Relaxed structures: Cmc21 Ge2ON2(010) on R-3c Al2O3(01-12)

1 cell of Ge2ON2(010) on 2 of Al2O3(01-12), with [001] along [01-1-1]; the film is strained by +2.1% and +0.1% in the plane and −0.7% along its normal. The learned potential PET-MAD placed the film on the substrate, for up to three pairs of terminations. DFT then relaxed up to 6 Å on each side of the interface, with the rest of the substrate held and the rest of the film rigid, and the same atoms of each slab alone.

The interface (40 Al, 28 Ge, 28 N and 74 O atoms), relaxed in r2SCAN+rVV10:
170
Lattice="0 5.1145 0 -9.4981 0 0 0 0 50.4" pbc="T T F"
O -6.357 1.017 6.736
O -1.608 1.017 6.736
O -5.515 3.575 6.737
O -0.766 3.575 6.737
Al -4.884 0.123 7.144
Al -0.135 0.123 7.144
Al -6.988 2.68 7.144
Al -2.239 2.68 7.144
O -8.568 1.597 7.65
O -3.819 1.597 7.65
O -8.053 4.154 7.65
O -3.304 4.154 7.65
Al -7.141 0.474 8.425
Al -2.392 0.474 8.425
Al -9.48 3.032 8.426
Al -4.731 3.032 8.426
O -6.388 2.291 8.875
O -1.639 2.291 8.875
O -5.484 4.849 8.875
O -0.735 4.849 8.875
O -7.86 0.562 10.151
O -3.111 0.562 10.151
O -8.762 3.118 10.152
O -4.013 3.118 10.152
Al -7.122 2.348 10.537
Al -2.373 2.348 10.537
Al -4.75 4.905 10.538
Al -0.001 4.905 10.538
O -5.669 1.233 11.245
O -0.92 1.233 11.245
O -6.203 3.791 11.245
O -1.454 3.791 11.245
Al -7.124 0.119 11.953
Al -2.375 0.119 11.953
Al -4.749 2.676 11.953
Al 0 2.676 11.953
O -7.851 1.909 12.309
O -3.102 1.909 12.309
O -8.771 4.466 12.309
O -4.022 4.466 12.309
O -6.396 0.206 13.654
O -1.647 0.206 13.654
O -5.476 2.763 13.654
O -0.727 2.763 13.654
Al -7.124 1.996 14.009
Al -2.375 1.996 14.009
Al -4.749 4.553 14.009
Al 0 4.553 14.009
O -8.578 0.881 14.717
O -3.829 0.881 14.717
O -8.044 3.438 14.717
O -3.295 3.438 14.717
Al -4.749 2.323 15.425
Al 0 2.323 15.425
Al -7.124 4.881 15.425
Al -2.375 4.881 15.425
O -6.396 1.556 15.78
O -1.647 1.556 15.78
O -5.476 4.114 15.78
O -0.727 4.114 15.78
O -8.771 2.411 17.126
O -4.022 2.411 17.126
O -7.851 4.968 17.126
O -3.102 4.968 17.126
Al -7.124 1.643 17.481
Al -2.375 1.643 17.481
Al -4.749 4.201 17.481
Al 0 4.201 17.481
O -5.666 0.53 18.19
O -0.925 0.527 18.199
O -6.197 3.08 18.172
O -1.458 3.085 18.182
Al -4.752 1.974 18.923
Al -0.018 1.966 18.912
Al -7.116 4.518 18.872
Al -2.379 4.532 18.905
O -8.764 3.751 19.23
O -7.859 1.203 19.26
O -3.105 1.209 19.297
O -4.007 3.758 19.276
O -6.4 4.533 20.531
O -5.461 2.089 20.622
O -0.764 2.108 20.629
O -1.649 4.56 20.58
Al 0 3.815 20.895
Al -7.135 1.324 20.95
Al -2.411 1.359 21.029
Al -4.73 3.823 20.987
O -8.662 0.125 21.663
O -8.124 2.71 21.694
O -3.865 0.17 21.752
O -3.29 2.78 21.851
Al -7.166 4.204 22.201
Al -2.302 4.286 22.298
O -6.479 0.773 22.53
O -1.698 0.819 22.64
Al -4.874 1.546 22.604
Al -0.071 1.574 22.562
O -5.471 3.413 22.805
O -0.712 3.474 23.009
O -7.469 3.911 23.995
N -9.209 1.008 24.344
Ge -9.192 4.342 24.345
Ge -5.685 4.383 24.374
N -4.868 0.879 24.453
N -9.34 3.49 25.914
N -5.196 3.491 25.856
Ge -8.88 1.714 25.974
Ge -5.484 1.697 25.972
O -7.183 1.381 26.405
O -2.497 3.897 26.651
Ge -4.137 4.295 27.134
Ge -0.865 4.289 27.183
N -0.46 0.949 27.282
N -4.468 0.955 27.308
N -4.457 3.514 28.756
N -0.516 3.515 28.79
Ge -4.122 1.728 28.925
Ge -0.819 1.722 28.914
O -2.47 1.331 29.424
O -7.218 3.891 29.486
Ge -8.866 4.289 29.985
Ge -5.575 4.283 29.987
N -9.191 0.961 30.145
N -5.256 0.961 30.141
N -9.19 3.52 31.619
N -5.256 3.517 31.621
Ge -8.866 1.733 31.777
Ge -5.576 1.724 31.776
O -7.219 1.331 32.278
O -2.469 3.891 32.34
Ge -4.117 4.289 32.839
Ge -0.826 4.283 32.841
N -4.442 0.961 32.998
N -0.507 0.961 32.994
N -4.441 3.52 34.472
N -0.507 3.517 34.475
Ge -4.117 1.733 34.631
Ge -0.827 1.724 34.63
O -2.47 1.331 35.131
O -7.218 3.891 35.194
Ge -8.866 4.289 35.692
Ge -5.575 4.283 35.695
N -5.256 0.961 35.848
N -9.191 0.961 35.852
N -9.19 3.52 37.326
N -5.256 3.517 37.329
Ge -8.866 1.733 37.484
Ge -5.576 1.724 37.484
O -7.219 1.331 37.985
O -2.469 3.891 38.047
Ge -4.116 4.279 38.543
Ge -0.824 4.285 38.544
N -4.432 0.954 38.692
N -0.507 0.96 38.695
N -4.427 3.511 40.177
N -0.512 3.517 40.178
Ge -4.091 1.733 40.306
Ge -0.847 1.737 40.31
O -7.219 4.068 40.7
O -2.47 1.311 40.814
Ge -5.591 4.248 41.408
Ge -8.846 4.252 41.411
N -9.249 0.927 41.56
N -5.186 0.924 41.556
Ge -8.623 1.897 42.904
Ge -5.809 1.888 42.906
N -8.996 3.56 43.072
N -5.447 3.554 43.069
O -7.219 1.125 43.67

The strained slab of Cmc21 Ge2ON2(010) alone (28 Ge, 28 N and 14 O atoms), relaxed in r2SCAN+rVV10:
70
Lattice="0 5.1145 0 -9.4981 0 0 0 0 33.6" pbc="T T F"
O -7.223 3.648 6.902
N -8.988 1.004 7.447
N -5.457 1.002 7.448
Ge -8.635 4.448 7.62
Ge -5.811 4.446 7.621
N -9.272 3.47 8.961
N -5.175 3.469 8.963
Ge -8.851 1.687 9.111
Ge -5.595 1.685 9.112
O -2.474 3.84 9.726
O -7.223 1.531 9.823
Ge -4.097 4.279 10.221
Ge -0.852 4.28 10.219
N -4.436 0.943 10.352
N -0.512 0.945 10.351
N -4.448 3.499 11.835
N -0.5 3.502 11.833
Ge -4.122 1.71 11.987
Ge -0.827 1.713 11.986
O -2.474 1.319 12.489
O -7.222 3.88 12.551
Ge -8.87 4.277 13.05
Ge -5.579 4.271 13.052
N -9.195 0.949 13.21
N -5.26 0.949 13.206
N -9.194 3.508 14.684
N -5.26 3.505 14.686
Ge -8.87 1.721 14.842
Ge -5.58 1.712 14.841
O -7.223 1.319 15.343
O -2.473 3.88 15.405
Ge -4.121 4.277 15.904
Ge -0.83 4.271 15.906
N -4.446 0.949 16.063
N -0.511 0.949 16.059
N -4.445 3.508 17.537
N -0.511 3.505 17.54
Ge -4.121 1.721 17.696
Ge -0.831 1.712 17.695
O -2.474 1.319 18.196
O -7.222 3.88 18.259
Ge -8.87 4.277 18.758
Ge -5.579 4.271 18.76
N -9.195 0.949 18.917
N -5.26 0.949 18.913
N -9.194 3.508 20.391
N -5.26 3.505 20.394
Ge -8.87 1.721 20.549
Ge -5.58 1.712 20.549
O -7.223 1.319 21.05
O -2.473 3.88 21.112
Ge -4.12 4.268 21.608
Ge -0.828 4.273 21.61
N -4.436 0.942 21.757
N -0.511 0.948 21.76
N -4.431 3.499 23.242
N -0.516 3.505 23.243
Ge -4.096 1.722 23.371
Ge -0.851 1.725 23.375
O -7.223 4.056 23.765
O -2.474 1.299 23.879
Ge -8.85 4.24 24.476
Ge -5.595 4.236 24.473
N -9.253 0.915 24.625
N -5.19 0.912 24.621
Ge -8.627 1.885 25.969
Ge -5.813 1.876 25.971
N -9 3.548 26.137
N -5.45 3.542 26.134
O -7.223 1.113 26.735

The interface (40 Al, 28 Ge, 28 N and 74 O atoms), relaxed in r2SCAN+rVV10:
170
Lattice="0 5.1145 0 -9.4981 0 0 0 0 50.4" pbc="T T F"
O -6.357 1.017 7.086
O -1.608 1.017 7.086
O -5.515 3.575 7.088
O -0.766 3.575 7.088
Al -4.884 0.123 7.495
Al -0.135 0.123 7.495
Al -6.988 2.68 7.495
Al -2.239 2.68 7.495
O -8.568 1.597 8.001
O -3.819 1.597 8.001
O -8.053 4.154 8.001
O -3.304 4.154 8.001
Al -7.141 0.474 8.776
Al -2.392 0.474 8.776
Al -9.48 3.032 8.777
Al -4.731 3.032 8.777
O -6.388 2.291 9.225
O -1.639 2.291 9.225
O -5.484 4.849 9.226
O -0.735 4.849 9.226
O -7.86 0.562 10.502
O -3.111 0.562 10.502
O -8.762 3.118 10.503
O -4.013 3.118 10.503
Al -7.122 2.348 10.888
Al -2.373 2.348 10.888
Al -4.75 4.905 10.889
Al -0.001 4.905 10.889
O -5.669 1.233 11.596
O -0.92 1.233 11.596
O -6.203 3.791 11.596
O -1.454 3.791 11.596
Al -7.124 0.119 12.304
Al -2.375 0.119 12.304
Al -4.749 2.676 12.304
Al 0 2.676 12.304
O -7.851 1.909 12.659
O -3.102 1.909 12.659
O -8.771 4.466 12.659
O -4.022 4.466 12.659
O -6.396 0.206 14.004
O -1.647 0.206 14.004
O -5.476 2.763 14.004
O -0.727 2.763 14.004
Al -7.124 1.996 14.36
Al -2.375 1.996 14.36
Al -4.749 4.553 14.36
Al 0 4.553 14.36
O -8.578 0.881 15.068
O -3.829 0.881 15.068
O -8.044 3.438 15.068
O -3.295 3.438 15.068
Al -4.749 2.323 15.776
Al 0 2.323 15.776
Al -7.124 4.881 15.776
Al -2.375 4.881 15.776
O -6.396 1.556 16.131
O -1.647 1.556 16.131
O -5.476 4.114 16.131
O -0.727 4.114 16.131
O -8.771 2.411 17.476
O -4.022 2.411 17.476
O -7.851 4.968 17.476
O -3.102 4.968 17.476
Al -7.124 1.643 17.831
Al -2.375 1.643 17.831
Al -4.749 4.201 17.831
Al 0 4.201 17.831
O -5.668 0.529 18.545
O -0.923 0.529 18.547
O -6.199 3.079 18.526
O -1.456 3.085 18.53
Al -7.117 4.518 19.234
Al -4.753 1.975 19.269
Al -0.017 1.971 19.262
Al -2.377 4.53 19.253
O -7.862 1.205 19.617
O -3.102 1.214 19.635
O -8.764 3.753 19.586
O -4.011 3.755 19.617
O -6.413 4.526 20.899
O -1.64 4.554 20.919
O -5.465 2.088 20.977
O -0.755 2.111 20.98
Al -7.156 1.324 21.314
Al -9.489 3.826 21.259
Al -4.742 3.829 21.323
Al -2.413 1.363 21.362
O -8.662 0.14 22.031
O -3.862 0.164 22.033
O -8.122 2.729 22.075
O -3.308 2.782 22.188
Al -7.165 4.221 22.624
Al -2.308 4.29 22.633
O -6.491 0.787 22.882
Al -4.879 1.525 22.869
Al -0.078 1.589 22.882
O -1.707 0.828 22.96
O -5.497 3.409 23.195
O -0.711 3.496 23.356
O -7.474 4.001 24.474
N -4.773 0.807 24.642
N -9.236 1.088 24.706
Ge -5.591 4.338 24.79
Ge -9.225 4.414 24.753
O -2.471 1.72 25.659
Ge -4.166 1.715 26.044
Ge -0.77 1.803 26.007
N -4.818 3.435 26.176
N -0.355 3.567 26.209
N -4.563 0.955 27.656
N -0.555 1.014 27.655
Ge -4.269 4.283 27.749
Ge -0.881 4.346 27.78
O -2.573 3.895 28.067
O -7.31 1.364 28.399
Ge -5.662 1.745 28.888
Ge -8.956 1.77 28.895
N -5.314 3.527 29.049
N -9.316 3.552 29.053
N -9.279 0.991 30.518
N -5.345 0.988 30.521
Ge -8.954 4.319 30.676
Ge -5.665 4.31 30.676
O -2.558 1.363 31.239
O -7.307 3.917 31.177
Ge -4.206 1.76 31.738
Ge -0.915 1.754 31.74
N -4.53 3.547 31.898
N -0.595 3.546 31.894
N -4.53 0.991 33.372
N -0.596 0.988 33.374
Ge -4.205 4.319 33.53
Ge -0.916 4.31 33.529
O -2.558 3.917 34.031
O -7.307 1.363 34.093
Ge -8.955 1.76 34.592
Ge -5.664 1.754 34.594
N -5.344 3.546 34.747
N -9.279 3.547 34.751
N -9.279 0.991 36.225
N -5.345 0.988 36.228
Ge -8.954 4.319 36.384
Ge -5.665 4.31 36.383
O -2.558 1.363 36.947
O -7.307 3.917 36.884
Ge -4.206 1.76 37.446
Ge -0.915 1.754 37.448
N -4.53 3.547 37.605
N -0.595 3.546 37.601
N -4.527 0.992 39.077
N -0.591 0.989 39.08
Ge -4.216 4.314 39.238
Ge -0.904 4.309 39.237
O -2.561 3.927 39.74
O -7.308 1.312 39.866
Ge -8.95 1.762 40.294
Ge -5.665 1.765 40.293
N -9.235 3.556 40.433
N -5.381 3.56 40.434
N -9.396 0.969 41.915
N -5.219 0.975 41.915
Ge -9.004 4.29 42.138
Ge -5.612 4.294 42.14
O -7.308 4.077 42.579
Ge -4.111 1.981 42.924
Ge -1.004 1.974 42.928
O -2.559 1.226 43.265
N -4.425 3.62 43.318
N -0.695 3.615 43.313

The strained slab of Cmc21 Ge2ON2(010) alone (28 Ge, 28 N and 14 O atoms), relaxed in r2SCAN+rVV10:
70
Lattice="0 5.1145 0 -9.4981 0 0 0 0 32" pbc="T T F"
N -5.418 1.05 6.719
N -9.188 1.052 6.721
O -7.304 3.771 6.81
Ge -8.854 4.535 7.135
Ge -5.753 4.533 7.134
O -2.554 1.492 7.478
Ge -4.247 1.726 7.919
Ge -0.863 1.728 7.919
N -4.653 3.513 8.149
N -0.458 3.516 8.15
N -4.49 0.987 9.622
N -0.621 0.991 9.623
Ge -4.2 4.308 9.764
Ge -0.91 4.312 9.765
O -2.554 3.838 10.173
O -7.305 1.344 10.325
Ge -8.961 1.744 10.823
Ge -5.648 1.739 10.824
N -9.276 3.538 10.987
N -5.33 3.532 10.987
N -9.274 0.979 12.461
N -5.339 0.977 12.463
Ge -8.949 4.307 12.619
Ge -5.66 4.298 12.618
O -7.302 3.905 13.12
O -2.552 1.351 13.182
Ge -4.2 1.749 13.681
Ge -0.91 1.742 13.683
N -4.525 3.535 13.84
N -0.59 3.535 13.836
N -4.524 0.979 15.314
N -0.59 0.977 15.317
Ge -4.2 4.307 15.473
Ge -0.911 4.298 15.472
O -7.301 1.351 16.035
O -2.553 3.905 15.973
Ge -8.95 1.749 16.534
Ge -5.659 1.742 16.537
N -9.274 3.535 16.694
N -5.339 3.535 16.69
N -9.274 0.979 18.168
N -5.339 0.977 18.171
Ge -8.949 4.307 18.326
Ge -5.66 4.298 18.326
O -7.302 3.905 18.827
O -2.552 1.351 18.889
Ge -4.2 1.749 19.388
Ge -0.91 1.742 19.39
N -4.525 3.535 19.547
N -0.59 3.535 19.543
N -4.522 0.981 21.019
N -0.585 0.978 21.022
Ge -4.211 4.302 21.181
Ge -0.898 4.298 21.18
O -2.555 3.915 21.682
O -7.303 1.3 21.809
Ge -8.945 1.751 22.237
Ge -5.66 1.754 22.236
N -9.23 3.544 22.375
N -5.376 3.548 22.377
N -9.391 0.958 23.858
N -5.214 0.963 23.858
Ge -8.998 4.279 24.081
Ge -5.607 4.283 24.083
O -7.303 4.065 24.522
Ge -4.106 1.969 24.867
Ge -0.999 1.963 24.87
O -2.554 1.215 25.207
N -4.419 3.608 25.261
N -0.689 3.604 25.256
